Relaxed structures: R-3m MgAl2Se4(0001) on P63/mmc MoSe2(0001)

3 cells of MgAl2Se4(0001) on 4 of MoSe2(0001), with [1-100] along [11-20]; the film is strained by −1.4% and −1.4% in the plane and +1.1% along its normal. The learned potential PET-MAD placed the film on the substrate, for up to three pairs of terminations. DFT then relaxed up to 6 Å on each side of the interface, with the rest of the substrate held and the rest of the film rigid, and the same atoms of each slab alone.

The interface (12 Al, 6 Mg, 16 Mo and 56 Se atoms), relaxed in r2SCAN+rVV10:
90
Lattice="6.6199 0 0 -3.31 5.733 0 0 0 64" pbc="T T F"
Se 1.66 0.955 7.42
Se 4.97 0.955 7.42
Se 0.005 3.822 7.42
Se 3.315 3.822 7.42
Mo 0.003 1.91 9.075
Mo 3.313 1.91 9.075
Mo -1.652 4.777 9.075
Mo 1.658 4.777 9.075
Se 1.657 0.954 10.724
Se 4.967 0.954 10.724
Se 0.002 3.821 10.724
Se 3.312 3.821 10.724
Se 0 1.911 14.009
Se 3.31 1.911 14.009
Se -1.655 4.777 14.009
Se 1.655 4.777 14.009
Mo 1.655 0.956 15.668
Mo 4.965 0.956 15.668
Mo 0 3.822 15.668
Mo 3.31 3.822 15.668
Se 0 1.911 17.327
Se 3.31 1.911 17.327
Se -1.655 4.777 17.327
Se 1.655 4.777 17.327
Se 1.655 0.956 20.572
Se 4.965 0.956 20.572
Se 0 3.822 20.572
Se 3.31 3.822 20.572
Mo 0 1.911 22.231
Mo 3.31 1.911 22.231
Mo -1.655 4.777 22.231
Mo 1.655 4.777 22.231
Se 1.655 0.956 23.89
Se 4.965 0.956 23.89
Se 0 3.822 23.89
Se 3.31 3.822 23.89
Se -0.002 1.911 27.135
Se 3.313 1.911 27.134
Se -1.658 4.783 27.134
Se 1.651 4.774 27.133
Mo 1.656 0.962 28.792
Mo 4.966 0.951 28.791
Mo -0.007 3.822 28.791
Mo 3.309 3.823 28.789
Se 3.319 1.912 30.446
Se -1.661 4.788 30.445
Se 1.648 4.768 30.443
Se -0.002 1.911 30.454
Se 2.085 1.814 33.982
Se -1.221 3.722 33.985
Se 2.091 5.643 33.989
Al 4.293 1.816 35.065
Al 0.985 3.726 35.062
Al -2.324 5.638 35.064
Se 4.293 1.82 37.347
Se 0.985 3.731 37.344
Se -2.325 5.641 37.346
Mg 2.087 1.82 38.798
Mg -1.222 3.731 38.798
Mg 2.087 5.642 38.798
Se -0.12 1.818 40.25
Se 3.19 3.729 40.25
Se -0.12 5.64 40.25
Al -0.116 1.82 42.534
Al 3.194 3.732 42.534
Al -0.116 5.643 42.534
Se 2.09 1.822 43.611
Se -1.22 3.733 43.611
Se 2.09 5.644 43.611
Se -0.117 1.821 46.986
Se 3.193 3.732 46.986
Se -0.117 5.643 46.986
Al 2.089 1.821 48.062
Al -1.221 3.732 48.062
Al 2.089 5.643 48.062
Se 2.088 1.82 50.346
Se -1.222 3.731 50.346
Se 2.088 5.642 50.346
Mg -0.119 1.82 51.797
Mg 3.191 3.731 51.797
Mg -0.119 5.642 51.797
Se 4.296 1.819 53.232
Se 0.986 3.73 53.232
Se -2.324 5.641 53.232
Al 4.296 1.806 55.507
Al 0.986 3.717 55.507
Al -2.324 5.628 55.507
Se -0.116 1.804 56.602
Se 3.194 3.715 56.602
Se -0.116 5.626 56.602

The strained slab of R-3m MgAl2Se4(0001) alone (12 Al, 6 Mg and 24 Se atoms), relaxed in r2SCAN+rVV10:
42
Lattice="6.6199 0 0 -3.31 5.733 0 0 0 35.84" pbc="T T F"
Se 2.086 1.828 6.614
Se -1.224 3.739 6.619
Se 2.089 5.651 6.621
Al 4.291 1.829 7.696
Al 0.986 3.738 7.696
Al -2.324 5.652 7.696
Se 4.294 1.829 9.979
Se 0.984 3.739 9.978
Se -2.327 5.65 9.979
Mg 2.086 1.827 11.431
Mg -1.223 3.739 11.431
Mg 2.086 5.65 11.431
Se -0.121 1.826 12.883
Se 3.189 3.737 12.883
Se -0.121 5.648 12.883
Al -0.117 1.828 15.167
Al 3.193 3.739 15.167
Al -0.117 5.65 15.167
Se 2.089 1.83 16.244
Se -1.221 3.741 16.244
Se 2.089 5.652 16.244
Se -0.118 1.829 19.619
Se 3.192 3.74 19.619
Se -0.118 5.651 19.619
Al 2.088 1.828 20.695
Al -1.222 3.739 20.695
Al 2.088 5.65 20.695
Se 2.087 1.828 22.979
Se -1.223 3.739 22.979
Se 2.087 5.65 22.979
Mg -0.12 1.827 24.43
Mg 3.19 3.739 24.43
Mg -0.12 5.65 24.43
Se 4.295 1.826 25.865
Se 0.985 3.737 25.865
Se -2.325 5.649 25.865
Al 4.295 1.814 28.14
Al 0.985 3.725 28.14
Al -2.325 5.636 28.14
Se -0.117 1.812 29.234
Se 3.193 3.723 29.234
Se -0.117 5.634 29.234
